Relaxed structures: P63mc AlN(10-10) on I4/mmm Ca2ZnN2(110)

4 cells of AlN(10-10) on 2 of Ca2ZnN2(110), with [0001] along [1-10]; the film is strained by +1.4% and +1.0% in the plane and −0.6% along its normal. The learned potential PET-MAD placed the film on the substrate, for up to three pairs of terminations. DFT then relaxed up to 6 Å on each side of the interface, with the rest of the substrate held and the rest of the film rigid, and the same atoms of each slab alone.

The interface (56 Al, 36 Ca, 92 N and 18 Zn atoms), relaxed in r2SCAN+rVV10:
202
Lattice="5.0392 0 0 0 12.5297 0 0 0 53.76" pbc="T T F"
Zn 2.52 6.262 7.378
Zn 0 12.527 7.378
N 5.038 1.822 7.477
Ca 2.521 2.103 7.472
Ca 0.003 4.162 7.471
N 2.513 4.436 7.479
N 2.519 8.087 7.477
Ca 0.001 8.368 7.472
Ca 2.522 10.427 7.471
N 5.032 10.701 7.479
Zn 2.521 -0.001 9.918
N 2.519 1.824 9.921
Ca 5.039 2.037 9.948
Ca 2.519 4.228 9.948
N 5.036 4.439 9.923
Zn 0.001 6.264 9.918
N 0 8.088 9.921
Ca 2.519 8.302 9.948
Ca 5.038 10.493 9.948
N 2.516 10.704 9.923
Zn 0 0 12.442
N 0 1.826 12.442
Ca 2.52 2.039 12.442
Ca 0 4.226 12.442
N 2.52 4.439 12.442
Zn 2.52 6.265 12.442
N 2.52 8.091 12.442
Ca 0 8.304 12.442
Ca 2.52 10.491 12.442
N 0 10.703 12.442
Zn 2.52 0 14.962
N 2.52 1.826 14.962
Ca 0 2.039 14.962
Ca 2.52 4.226 14.962
N 0 4.439 14.962
Zn 0 6.265 14.962
N 0 8.091 14.962
Ca 2.52 8.304 14.962
Ca 0 10.491 14.962
N 2.52 10.703 14.962
Zn 0 0 17.482
N 0 1.826 17.482
Ca 2.52 2.039 17.482
Ca 0 4.226 17.482
N 2.52 4.439 17.482
Zn 2.52 6.265 17.482
N 2.52 8.091 17.482
Ca 0 8.304 17.482
Ca 2.52 10.491 17.482
N 0 10.703 17.482
Zn 2.52 0 20.001
N 2.52 1.826 20.001
Ca 0 2.039 20.001
Ca 2.52 4.226 20.001
N 0 4.439 20.001
Zn 0 6.265 20.001
N 0 8.091 20.001
Ca 2.52 8.304 20.001
Ca 0 10.491 20.001
N 2.52 10.703 20.001
Zn 0 0 22.521
N 0 1.826 22.521
Ca 2.52 2.039 22.521
Ca 0 4.226 22.521
N 2.52 4.439 22.521
Zn 2.52 6.265 22.521
N 2.52 8.091 22.521
Ca 0 8.304 22.521
Ca 2.52 10.491 22.521
N 0 10.703 22.521
N 2.656 1.832 25.036
Ca 0.078 2.029 25.03
Ca 2.41 4.217 25.039
N 4.908 4.445 24.975
Zn 4.929 6.267 24.99
N 4.909 8.089 24.975
Ca 2.41 8.317 25.04
Ca 0.078 10.505 25.03
N 2.657 10.701 25.035
Zn 2.627 0.002 25.078
Zn 0.276 0.006 27.394
Ca 4.748 4.179 27.392
Ca 4.747 8.36 27.391
N 0.453 1.811 27.51
N 0.453 10.73 27.51
Ca 2.74 2.083 27.638
Zn 2.232 6.271 27.574
Ca 2.74 10.456 27.639
N 2.008 4.468 27.655
N 2.007 8.073 27.656
Al 0.621 1.614 29.599
Al 1.199 4.689 29.641
N 4.363 4.686 29.639
Al 1.2 7.86 29.64
N 4.364 7.865 29.64
Al 0.622 10.934 29.599
N 3.854 1.573 29.708
N 3.854 10.977 29.708
N 1.369 0.009 30.323
N 1.591 3.08 30.434
N 1.808 6.274 30.43
Al 3.741 6.275 30.411
N 1.592 9.468 30.433
Al 3.292 0.01 30.487
Al 3.512 3.174 30.506
Al 3.513 9.376 30.506
Al 0.877 0.01 32.216
Al 0.968 3.139 32.247
Al 1.045 6.275 32.238
Al 0.968 9.411 32.247
N 4.019 0.01 32.266
N 4.104 3.15 32.288
N 4.18 6.275 32.26
N 4.105 9.4 32.288
N 1.551 1.562 33.102
Al 3.467 1.577 33.133
N 1.611 4.704 33.11
Al 3.526 4.722 33.13
N 1.611 7.846 33.11
Al 3.526 7.828 33.13
N 1.551 10.988 33.102
Al 3.467 10.973 33.134
Al 0.974 1.576 34.912
N 4.1 1.576 34.916
Al 0.974 4.709 34.912
N 4.1 4.709 34.916
Al 0.974 7.841 34.912
N 4.1 7.841 34.916
Al 0.974 10.974 34.912
N 4.1 10.973 34.916
N 1.58 0.011 35.792
Al 3.493 0.01 35.797
N 1.58 3.143 35.792
Al 3.493 3.142 35.797
N 1.58 6.275 35.792
Al 3.493 6.275 35.797
N 1.58 9.408 35.792
Al 3.493 9.407 35.797
Al 0.974 0.01 37.583
N 4.1 0.01 37.587
Al 0.974 3.143 37.583
N 4.1 3.142 37.587
Al 0.974 6.275 37.583
N 4.1 6.275 37.587
Al 0.974 9.407 37.583
N 4.1 9.407 37.587
N 1.58 1.577 38.463
Al 3.493 1.576 38.467
N 1.58 4.709 38.463
Al 3.493 4.709 38.467
N 1.58 7.841 38.463
Al 3.493 7.841 38.467
N 1.58 10.974 38.463
Al 3.493 10.973 38.467
Al 0.974 1.576 40.253
N 4.1 1.576 40.257
Al 0.974 4.709 40.253
N 4.1 4.709 40.257
Al 0.974 7.841 40.253
N 4.1 7.841 40.257
Al 0.974 10.974 40.253
N 4.1 10.973 40.257
N 1.58 0.011 41.134
Al 3.493 0.01 41.138
N 1.58 3.143 41.134
Al 3.493 3.142 41.138
N 1.58 6.275 41.134
Al 3.493 6.275 41.138
N 1.58 9.408 41.134
Al 3.493 9.407 41.138
Al 0.988 0.01 42.931
N 4.107 0.009 42.933
Al 0.988 3.142 42.931
N 4.107 3.142 42.933
Al 0.988 6.275 42.931
N 4.107 6.274 42.933
Al 0.988 9.407 42.931
N 4.107 9.407 42.933
N 1.582 1.576 43.792
Al 3.48 1.576 43.764
N 1.582 4.708 43.792
Al 3.48 4.708 43.764
N 1.582 7.841 43.792
Al 3.48 7.84 43.764
N 1.582 10.973 43.792
Al 3.48 10.973 43.764
N 4.13 1.576 45.617
N 4.13 4.708 45.617
N 4.13 7.84 45.617
N 4.13 10.973 45.617
Al 1.009 1.576 45.667
Al 1.009 4.709 45.667
Al 1.009 7.841 45.667
Al 1.009 10.974 45.667
Al 3.37 0.01 46.22
Al 3.37 3.142 46.22
Al 3.37 6.275 46.22
Al 3.37 9.407 46.22
N 1.615 0.01 46.402
N 1.615 3.142 46.402
N 1.615 6.275 46.402
N 1.615 9.407 46.402

The strained slab of P63mc AlN(10-10) alone (56 Al and 56 N atoms), relaxed in r2SCAN+rVV10:
112
Lattice="5.0392 0 0 0 12.5297 0 0 0 30.24" pbc="T T F"
N 4.112 1.581 6.737
N 4.112 4.714 6.737
N 4.112 7.846 6.737
N 4.112 10.979 6.737
Al 0.827 1.581 6.921
Al 0.828 4.714 6.921
Al 0.828 7.846 6.921
Al 0.827 10.979 6.92
N 1.589 0.015 7.53
Al 3.506 0.015 7.47
N 1.589 3.148 7.53
Al 3.507 3.148 7.47
N 1.589 6.28 7.53
Al 3.507 6.28 7.47
N 1.589 9.412 7.53
Al 3.507 9.412 7.47
N 4.08 0.015 9.348
N 4.08 3.148 9.348
N 4.079 6.28 9.348
N 4.08 9.413 9.348
Al 0.94 0.015 9.371
Al 0.939 3.148 9.371
Al 0.939 6.28 9.371
Al 0.939 9.412 9.371
N 1.563 1.581 10.211
Al 3.484 1.581 10.207
N 1.563 4.714 10.211
Al 3.484 4.714 10.207
N 1.563 7.846 10.211
Al 3.484 7.846 10.207
N 1.563 10.979 10.211
Al 3.484 10.979 10.207
Al 0.951 1.581 12.007
N 4.078 1.581 12.011
Al 0.951 4.714 12.007
N 4.078 4.714 12.011
Al 0.951 7.846 12.007
N 4.078 7.846 12.011
Al 0.951 10.979 12.007
N 4.078 10.979 12.011
N 1.558 0.016 12.887
Al 3.47 0.015 12.892
N 1.558 3.148 12.887
Al 3.47 3.148 12.892
N 1.558 6.28 12.887
Al 3.47 6.28 12.892
N 1.558 9.413 12.887
Al 3.47 9.412 12.892
Al 0.951 0.015 14.678
N 4.078 0.015 14.682
Al 0.951 3.148 14.678
N 4.078 3.148 14.682
Al 0.951 6.28 14.678
N 4.078 6.28 14.682
Al 0.951 9.413 14.678
N 4.078 9.412 14.682
N 1.558 1.582 15.558
Al 3.47 1.581 15.562
N 1.558 4.714 15.558
Al 3.47 4.714 15.562
N 1.558 7.847 15.558
Al 3.47 7.846 15.562
N 1.558 10.979 15.558
Al 3.47 10.979 15.562
Al 0.951 1.581 17.348
Al 0.951 4.714 17.348
Al 0.951 7.846 17.348
Al 0.951 10.979 17.348
N 4.078 1.581 17.352
N 4.078 4.714 17.352
N 4.078 7.846 17.352
N 4.078 10.979 17.352
N 1.558 0.016 18.229
Al 3.47 0.015 18.233
N 1.558 3.148 18.229
Al 3.47 3.148 18.233
N 1.558 6.28 18.229
Al 3.47 6.28 18.233
N 1.558 9.413 18.229
Al 3.47 9.412 18.233
Al 0.965 0.015 20.026
N 4.085 0.015 20.028
Al 0.965 3.147 20.026
N 4.085 3.147 20.028
Al 0.965 6.28 20.026
N 4.085 6.279 20.028
Al 0.965 9.412 20.026
N 4.085 9.412 20.028
N 1.56 1.581 20.887
Al 3.458 1.581 20.859
N 1.56 4.714 20.887
Al 3.458 4.713 20.859
N 1.56 7.846 20.887
Al 3.458 7.846 20.859
N 1.56 10.979 20.887
Al 3.458 10.978 20.859
N 4.108 1.581 22.713
N 4.108 4.713 22.713
N 4.108 7.846 22.713
N 4.108 10.978 22.713
Al 0.986 1.581 22.762
Al 0.986 4.714 22.762
Al 0.986 7.846 22.762
Al 0.986 10.979 22.762
Al 3.348 0.015 23.315
Al 3.348 3.148 23.315
Al 3.348 6.28 23.315
Al 3.348 9.412 23.315
N 1.592 0.015 23.497
N 1.592 3.147 23.497
N 1.592 6.28 23.497
N 1.592 9.412 23.497
